Relaxed structures from a DFT study of cyclo[CH2CH2CH2CHCH] adsorbed on Rh(211)

They can include metastable forms and reference structures, such as a clean host or a free molecule. Learned potentials proposed many of the starting structures, and made any amorphous part.

A slab (C5H8Rh72), relaxed in rev-vdW-DF2 with the first 36 atoms held:
85
Lattice="10.4379 0 0 -2.0876 10.227 0 0 0 25" pbc="T T F"
Rh 9.394 0.852 6
Rh 7.307 2.557 6
Rh 5.219 4.261 6
Rh 3.131 5.966 6
Rh 1.044 7.67 6
Rh -1.044 9.375 6
Rh 3.479 0 6.778
Rh 1.392 1.704 6.778
Rh -0.696 3.409 6.778
Rh 7.654 5.114 6.778
Rh 5.567 6.818 6.778
Rh 3.479 8.523 6.778
Rh 5.915 0.852 7.556
Rh 3.827 2.557 7.556
Rh 1.74 4.261 7.556
Rh -0.348 5.966 7.556
Rh 8.002 7.67 7.556
Rh 5.915 9.375 7.556
Rh 0 0 8.334
Rh 8.35 1.704 8.334
Rh 6.263 3.409 8.334
Rh 4.175 5.114 8.334
Rh 2.088 6.818 8.334
Rh 0 8.523 8.334
Rh 2.436 0.852 9.112
Rh 0.348 2.557 9.112
Rh 8.698 4.261 9.112
Rh 6.611 5.966 9.112
Rh 4.523 7.67 9.112
Rh 2.436 9.375 9.112
Rh 6.959 0 9.89
Rh 4.871 1.704 9.89
Rh 2.783 3.409 9.89
Rh 0.696 5.114 9.89
Rh -1.392 6.818 9.89
Rh 6.959 8.523 9.89
Rh 9.385 0.834 10.658
Rh 7.296 2.544 10.653
Rh 5.204 4.247 10.654
Rh 3.12 5.95 10.658
Rh 1.033 7.656 10.656
Rh -1.055 9.357 10.656
Rh 1.379 1.678 11.397
Rh 9.727 3.384 11.395
Rh 7.636 5.094 11.393
Rh 5.545 6.798 11.399
Rh 3.463 8.499 11.398
Rh 1.375 10.201 11.399
Rh 5.908 0.853 12.171
Rh 3.846 2.538 12.208
Rh 1.746 4.253 12.181
Rh -0.344 5.964 12.177
Rh 7.993 7.675 12.185
Rh 5.896 9.387 12.209
Rh 8.351 1.706 13.021
Rh 6.275 3.413 13.023
Rh 4.178 5.105 13.041
Rh 2.089 6.815 13.043
Rh 0.003 8.52 13.044
Rh 8.348 10.226 13.04
Rh 2.417 0.835 13.696
Rh 0.341 2.547 13.696
Rh 8.698 4.255 13.691
Rh 6.608 5.951 13.694
Rh 4.517 7.643 13.694
Rh 2.429 9.358 13.69
Rh 4.833 1.688 14.45
Rh 2.743 3.359 14.416
Rh 0.665 5.066 14.417
Rh 9.017 6.771 14.414
Rh 6.935 8.466 14.419
Rh 4.861 10.191 14.481
H 9.07 1.503 15.989
H 7.227 3.069 16.043
C 6.234 1.102 16.241
H 5.118 1.215 16.402
C 4.719 10.054 16.585
C 7.157 2.21 16.73
H 4.1 9.184 16.823
C 8.505 1.497 16.94
H 6.816 9.541 17.027
C 8.124 0.048 17.301
H 9.131 1.982 17.701
H 6.757 2.591 17.689
H 5.869 10.168 18.391

A slab (C5H8Rh72), relaxed in rev-vdW-DF2 with the first 36 atoms held:
85
Lattice="10.4379 0 0 -2.0876 10.227 0 0 0 25" pbc="T T F"
Rh 9.394 0.852 6
Rh 7.307 2.557 6
Rh 5.219 4.261 6
Rh 3.131 5.966 6
Rh 1.044 7.67 6
Rh -1.044 9.375 6
Rh 3.479 0 6.778
Rh 1.392 1.704 6.778
Rh -0.696 3.409 6.778
Rh 7.654 5.114 6.778
Rh 5.567 6.818 6.778
Rh 3.479 8.523 6.778
Rh 5.915 0.852 7.556
Rh 3.827 2.557 7.556
Rh 1.74 4.261 7.556
Rh -0.348 5.966 7.556
Rh 8.002 7.67 7.556
Rh 5.915 9.375 7.556
Rh 0 0 8.334
Rh 8.35 1.704 8.334
Rh 6.263 3.409 8.334
Rh 4.175 5.114 8.334
Rh 2.088 6.818 8.334
Rh 0 8.523 8.334
Rh 2.436 0.852 9.112
Rh 0.348 2.557 9.112
Rh 8.698 4.261 9.112
Rh 6.611 5.966 9.112
Rh 4.523 7.67 9.112
Rh 2.436 9.375 9.112
Rh 6.959 0 9.89
Rh 4.871 1.704 9.89
Rh 2.783 3.409 9.89
Rh 0.696 5.114 9.89
Rh -1.392 6.818 9.89
Rh 6.959 8.523 9.89
Rh 9.383 0.839 10.653
Rh 7.292 2.544 10.657
Rh 5.206 4.248 10.656
Rh 3.121 5.953 10.658
Rh 1.033 7.655 10.656
Rh -1.054 9.358 10.657
Rh 1.372 1.678 11.396
Rh 9.721 3.384 11.396
Rh 7.632 5.093 11.398
Rh 5.55 6.795 11.398
Rh 3.46 8.502 11.398
Rh 1.377 10.201 11.398
Rh 5.921 0.853 12.185
Rh 3.826 2.551 12.178
Rh 1.737 4.258 12.176
Rh -0.353 5.964 12.178
Rh 8.001 7.676 12.185
Rh 5.919 9.38 12.18
Rh 8.34 1.697 13.027
Rh 6.261 3.405 13.043
Rh 4.174 5.113 13.044
Rh 2.087 6.816 13.044
Rh -0.003 8.52 13.043
Rh 8.345 10.216 13.027
Rh 2.425 0.84 13.692
Rh 0.339 2.546 13.7
Rh 8.688 4.248 13.692
Rh 6.608 5.954 13.701
Rh 4.508 7.652 13.696
Rh 2.424 9.37 13.701
Rh 4.822 1.673 14.415
Rh 2.747 3.366 14.414
Rh 0.661 5.069 14.414
Rh 9.025 6.764 14.415
Rh 6.897 8.475 14.471
Rh 4.837 10.157 14.471
H 9.984 1.576 15.626
H 7.753 2.191 16.35
H -1.491 9.74 16.35
C 6.777 9.274 16.425
C 5.644 10.199 16.425
C 9.746 1.283 16.676
C 8.225 1.345 16.874
H 6.605 8.27 16.854
H 4.695 9.829 16.854
C 8.023 10.033 16.874
H -0.136 1.965 17.334
H 7.981 1.458 17.949
H 8.183 9.817 17.949

A slab (C5H8Rh72), relaxed in rev-vdW-DF2 with the first 36 atoms held:
85
Lattice="10.4379 0 0 -2.0876 10.227 0 0 0 25" pbc="T T F"
Rh 9.394 0.852 6
Rh 7.307 2.557 6
Rh 5.219 4.261 6
Rh 3.131 5.966 6
Rh 1.044 7.67 6
Rh -1.044 9.375 6
Rh 3.479 0 6.778
Rh 1.392 1.704 6.778
Rh -0.696 3.409 6.778
Rh 7.654 5.114 6.778
Rh 5.567 6.818 6.778
Rh 3.479 8.523 6.778
Rh 5.915 0.852 7.556
Rh 3.827 2.557 7.556
Rh 1.74 4.261 7.556
Rh -0.348 5.966 7.556
Rh 8.002 7.67 7.556
Rh 5.915 9.375 7.556
Rh 0 0 8.334
Rh 8.35 1.704 8.334
Rh 6.263 3.409 8.334
Rh 4.175 5.114 8.334
Rh 2.088 6.818 8.334
Rh 0 8.523 8.334
Rh 2.436 0.852 9.112
Rh 0.348 2.557 9.112
Rh 8.698 4.261 9.112
Rh 6.611 5.966 9.112
Rh 4.523 7.67 9.112
Rh 2.436 9.375 9.112
Rh 6.959 0 9.89
Rh 4.871 1.704 9.89
Rh 2.783 3.409 9.89
Rh 0.696 5.114 9.89
Rh -1.392 6.818 9.89
Rh 6.959 8.523 9.89
Rh 9.382 0.838 10.657
Rh 7.295 2.542 10.658
Rh 5.208 4.244 10.657
Rh 3.123 5.953 10.656
Rh 1.029 7.656 10.659
Rh -1.056 9.359 10.654
Rh 1.37 1.681 11.397
Rh 9.726 3.385 11.399
Rh 7.64 5.089 11.397
Rh 5.552 6.796 11.396
Rh 3.459 8.501 11.397
Rh 1.371 10.208 11.394
Rh 5.908 0.856 12.18
Rh 3.804 2.569 12.204
Rh 1.745 4.263 12.176
Rh -0.334 5.952 12.202
Rh 8.008 7.661 12.182
Rh 5.911 9.376 12.176
Rh 8.347 1.702 13.045
Rh 6.262 3.411 13.043
Rh 4.181 5.123 13.031
Rh 2.086 6.816 13.032
Rh 0.002 8.523 13.038
Rh 8.347 10.219 13.041
Rh 2.424 0.829 13.692
Rh 0.332 2.528 13.688
Rh 8.684 4.25 13.697
Rh 6.603 5.959 13.696
Rh 4.517 7.667 13.695
Rh 2.429 9.367 13.693
Rh 4.833 1.657 14.413
Rh 2.78 3.36 14.446
Rh 9.003 6.789 14.415
Rh 6.918 8.483 14.414
Rh 4.831 10.186 14.418
Rh 0.65 5.094 14.475
H 2.734 4.134 16.294
C 1.61 4.288 16.286
H 1.802 6.501 16.404
C 1.136 5.634 16.459
H 0.544 2.378 16.624
H 9.195 4.017 16.563
C 0.747 3.343 17.114
H -0.84 6.347 17.126
C -0.528 4.162 17.393
C -0.049 5.627 17.404
H 1.285 3.122 18.056
H 9.408 3.866 18.324
H 0.305 5.92 18.412

A slab (C5H8Rh72), relaxed in rev-vdW-DF2 with the first 36 atoms held:
85
Lattice="10.4379 0 0 -2.0876 10.227 0 0 0 25" pbc="T T F"
Rh 9.394 0.852 6
Rh 7.307 2.557 6
Rh 5.219 4.261 6
Rh 3.131 5.966 6
Rh 1.044 7.67 6
Rh -1.044 9.375 6
Rh 3.479 0 6.778
Rh 1.392 1.704 6.778
Rh -0.696 3.409 6.778
Rh 7.654 5.114 6.778
Rh 5.567 6.818 6.778
Rh 3.479 8.523 6.778
Rh 5.915 0.852 7.556
Rh 3.827 2.557 7.556
Rh 1.74 4.261 7.556
Rh -0.348 5.966 7.556
Rh 8.002 7.67 7.556
Rh 5.915 9.375 7.556
Rh 0 0 8.334
Rh 8.35 1.704 8.334
Rh 6.263 3.409 8.334
Rh 4.175 5.114 8.334
Rh 2.088 6.818 8.334
Rh 0 8.523 8.334
Rh 2.436 0.852 9.112
Rh 0.348 2.557 9.112
Rh 8.698 4.261 9.112
Rh 6.611 5.966 9.112
Rh 4.523 7.67 9.112
Rh 2.436 9.375 9.112
Rh 6.959 0 9.89
Rh 4.871 1.704 9.89
Rh 2.783 3.409 9.89
Rh 0.696 5.114 9.89
Rh -1.392 6.818 9.89
Rh 6.959 8.523 9.89
Rh 9.384 0.837 10.657
Rh 7.296 2.543 10.653
Rh 5.206 4.248 10.657
Rh 3.119 5.952 10.657
Rh 1.034 7.658 10.659
Rh -1.055 9.36 10.657
Rh 1.375 1.679 11.398
Rh 9.723 3.384 11.394
Rh 7.633 5.09 11.394
Rh 5.545 6.797 11.398
Rh 3.463 8.499 11.398
Rh 1.372 10.206 11.398
Rh 5.92 0.858 12.179
Rh 3.832 2.558 12.184
Rh 1.737 4.256 12.177
Rh -0.35 5.963 12.174
Rh 7.998 7.667 12.177
Rh 5.915 9.379 12.184
Rh 8.348 1.699 13.034
Rh 6.258 3.406 13.034
Rh 4.171 5.107 13.042
Rh 2.085 6.816 13.045
Rh -0.002 8.519 13.045
Rh 8.345 10.222 13.042
Rh 2.421 0.844 13.7
Rh 0.335 2.544 13.694
Rh 8.69 4.251 13.69
Rh 6.601 5.951 13.694
Rh 4.518 7.655 13.7
Rh 2.418 9.353 13.697
Rh 2.731 3.377 14.413
Rh 0.654 5.069 14.414
Rh 9.011 6.768 14.414
Rh 6.937 8.465 14.413
Rh 4.841 1.636 14.456
Rh 4.81 10.184 14.456
H 7.981 1.417 16.235
H 6.058 2.989 16.234
C 6.97 0.986 16.299
C 5.837 1.913 16.299
H 2.594 9.57 16.779
H 3.777 1.608 17.086
H 4.993 9.134 17.086
C 4.833 1.435 17.349
C 4.613 10.135 17.349
C 3.091 10.179 17.554
H 7.226 0.207 18.278
H 5.022 2.009 18.278
H 2.779 9.797 18.536

A slab (C5H8Rh72), relaxed in rev-vdW-DF2 with the first 36 atoms held:
85
Lattice="10.4379 0 0 -2.0876 10.227 0 0 0 25" pbc="T T F"
Rh 9.394 0.852 6
Rh 7.307 2.557 6
Rh 5.219 4.261 6
Rh 3.131 5.966 6
Rh 1.044 7.67 6
Rh -1.044 9.375 6
Rh 3.479 0 6.778
Rh 1.392 1.704 6.778
Rh -0.696 3.409 6.778
Rh 7.654 5.114 6.778
Rh 5.567 6.818 6.778
Rh 3.479 8.523 6.778
Rh 5.915 0.852 7.556
Rh 3.827 2.557 7.556
Rh 1.74 4.261 7.556
Rh -0.348 5.966 7.556
Rh 8.002 7.67 7.556
Rh 5.915 9.375 7.556
Rh 0 0 8.334
Rh 8.35 1.704 8.334
Rh 6.263 3.409 8.334
Rh 4.175 5.114 8.334
Rh 2.088 6.818 8.334
Rh 0 8.523 8.334
Rh 2.436 0.852 9.112
Rh 0.348 2.557 9.112
Rh 8.698 4.261 9.112
Rh 6.611 5.966 9.112
Rh 4.523 7.67 9.112
Rh 2.436 9.375 9.112
Rh 6.959 0 9.89
Rh 4.871 1.704 9.89
Rh 2.783 3.409 9.89
Rh 0.696 5.114 9.89
Rh -1.392 6.818 9.89
Rh 6.959 8.523 9.89
Rh 9.383 0.838 10.657
Rh 7.294 2.541 10.654
Rh 5.208 4.244 10.658
Rh 3.121 5.955 10.655
Rh 1.029 7.656 10.657
Rh -1.056 9.36 10.658
Rh 1.371 1.684 11.399
Rh 9.723 3.383 11.397
Rh 7.64 5.09 11.394
Rh 5.55 6.794 11.396
Rh 3.46 8.504 11.397
Rh 1.37 10.208 11.397
Rh 5.905 0.856 12.182
Rh 3.81 2.567 12.201
Rh 1.74 4.267 12.177
Rh -0.332 5.946 12.204
Rh 8.007 7.665 12.18
Rh 5.916 9.371 12.176
Rh 8.343 1.7 13.04
Rh 6.262 3.411 13.038
Rh 4.173 5.112 13.03
Rh 2.095 6.826 13.031
Rh 0.001 8.523 13.043
Rh 8.348 10.223 13.046
Rh 2.428 0.837 13.698
Rh 0.322 2.535 13.69
Rh 8.677 4.245 13.692
Rh 6.603 5.958 13.693
Rh 4.52 7.663 13.695
Rh 2.429 9.367 13.696
Rh 4.851 1.658 14.415
Rh 0.646 5.1 14.447
Rh 9.006 6.771 14.413
Rh 6.925 8.475 14.418
Rh 4.839 10.18 14.414
Rh 2.774 3.366 14.473
C 1.801 4.163 16.283
H 1.398 5.225 16.282
C 3.221 4.008 16.437
H 3.915 4.851 16.35
H 2.188 1.329 16.609
H 0.187 2.7 16.669
H 4.374 2.261 17.124
C 1.087 3.125 17.14
C 2.178 2.075 17.424
C 3.497 2.873 17.401
H 0.761 3.616 18.077
H 2.017 1.538 18.369
H 3.715 3.306 18.398
